Relaxed surfaces of Zr2Al7Ta4 (R-3m)

Miller indices refer to the conventional cell with roughly a = 5.2 Å, c = 28.4 Å. A slab's termination, or an adsorbate's site, needn't be the most stable one. Unless it was free, the lattice is the bulk crystal's, which may come from another functional.

A (0001) slab (7 Al, 4 Ta and 2 Zr atoms, net moment 1 μB), relaxed in r2SCAN with the first 6 atoms held:
13
Lattice="5.1956 0 0 -2.5978 4.4995 0 0 0 22.7067" pbc="T T F"
Al 1.285 0.742 10.308
Al 3.911 0.742 10.308
Al 2.598 3.016 10.308
Ta 0 3 11.517
Ta 2.598 1.5 12.721
Ta 0 0 12.794
Zr 0 0 7.668
Al 2.598 1.5 7.808
Zr 0 3 8.708
Ta 0 3 14.098
Al 1.303 0.752 15.189
Al 3.893 0.752 15.189
Al 2.598 2.995 15.189

A (0001) slab (7 Al, 4 Ta and 2 Zr atoms, net moment 1 μB), relaxed in r2SCAN with the first 6 atoms held:
13
Lattice="5.1956 0 0 -2.5978 4.4995 0 0 0 22.7067" pbc="T T F"
Zr 0 0 6.418
Al 2.598 1.5 6.558
Zr 0 3 7.458
Al 1.285 0.742 9.058
Al 3.911 0.742 9.058
Al 2.598 3.016 9.058
Ta 0 3 10.353
Ta 2.598 1.5 11.449
Ta 0 0 11.49
Ta 0 3 12.903
Al 1.301 0.751 13.927
Al 3.895 0.751 13.927
Al 2.598 2.997 13.927

A (0001) slab with H added as an adsorbate (21 Al, 1 H, 12 Ta and 6 Zr atoms, net moment 4 μB), relaxed in r2SCAN with the first 21 atoms held:
40
Lattice="0 8.9991 0 -7.7934 4.4995 0 0 0 22.7067" pbc="T T F"
Al -1.303 0.752 6.268
Al -2.598 2.995 6.268
Al -6.49 5.252 6.268
Al -3.901 5.252 6.268
Al -1.295 5.252 6.268
Al -5.196 7.494 6.268
Al 0 7.494 6.268
Al -6.499 9.751 6.268
Al -3.893 9.751 6.268
Ta -5.196 3 7.359
Ta 0 3 7.359
Ta -2.598 7.499 7.359
Ta 0 0 8.663
Ta -2.598 1.5 8.736
Ta -2.598 4.5 8.663
Ta -5.196 5.999 8.736
Ta 0 5.999 8.736
Ta -5.196 8.999 8.663
Ta -5.196 3 9.939
Ta 0 3 9.939
Ta -2.598 7.499 9.939
Al -3.879 5.237 11.142
Al -1.283 0.742 11.16
Al -2.591 3.014 11.154
Al -6.508 5.24 11.152
Al -1.311 5.242 11.153
Al -5.202 7.516 11.158
Al -0.002 7.514 11.16
Al -6.478 9.742 11.156
Al -3.908 9.739 11.151
Zr -5.182 2.998 12.767
Zr -7.79 7.506 12.816
Zr -2.62 7.499 12.781
Al -5.161 5.958 13.621
Al -2.578 1.506 13.656
Al -7.783 10.487 13.667
Zr -2.59 4.5 13.804
Zr -5.164 9.036 13.794
Zr 0 8.985 13.797
H -6.941 6.293 14.286

A (0001) slab with H added as an adsorbate (21 Al, 1 H, 12 Ta and 6 Zr atoms, net moment 4.3 μB), relaxed in r2SCAN with the first 21 atoms held:
40
Lattice="0 8.9991 0 -7.7934 4.4995 0 0 0 22.7067" pbc="T T F"
Al -1.303 0.752 6.268
Al -2.598 2.995 6.268
Al -6.49 5.252 6.268
Al -3.901 5.252 6.268
Al -1.295 5.252 6.268
Al -5.196 7.494 6.268
Al 0 7.494 6.268
Al -6.499 9.751 6.268
Al -3.893 9.751 6.268
Ta -5.196 3 7.359
Ta 0 3 7.359
Ta -2.598 7.499 7.359
Ta 0 0 8.663
Ta -2.598 1.5 8.736
Ta -2.598 4.5 8.663
Ta -5.196 5.999 8.736
Ta 0 5.999 8.736
Ta -5.196 8.999 8.663
Ta -5.196 3 9.939
Ta 0 3 9.939
Ta -2.598 7.499 9.939
Al -3.874 5.237 11.133
Al -2.598 3.012 11.153
Al -6.508 5.243 11.153
Al -1.309 5.243 11.153
Al -5.196 7.514 11.153
Al -6.479 9.742 11.159
Al -3.912 9.738 11.162
Al -1.285 9.739 11.159
Al -7.792 12.017 11.162
Zr -0.015 3.008 12.782
Zr -2.598 7.501 12.782
Zr -5.197 11.998 12.782
Al -5.101 5.945 13.594
Al -7.788 10.52 13.665
Al -2.614 10.484 13.665
Zr -7.775 4.531 13.804
Zr -2.578 4.488 13.804
Zr -5.213 8.967 13.804
H -6.567 6.791 14.347
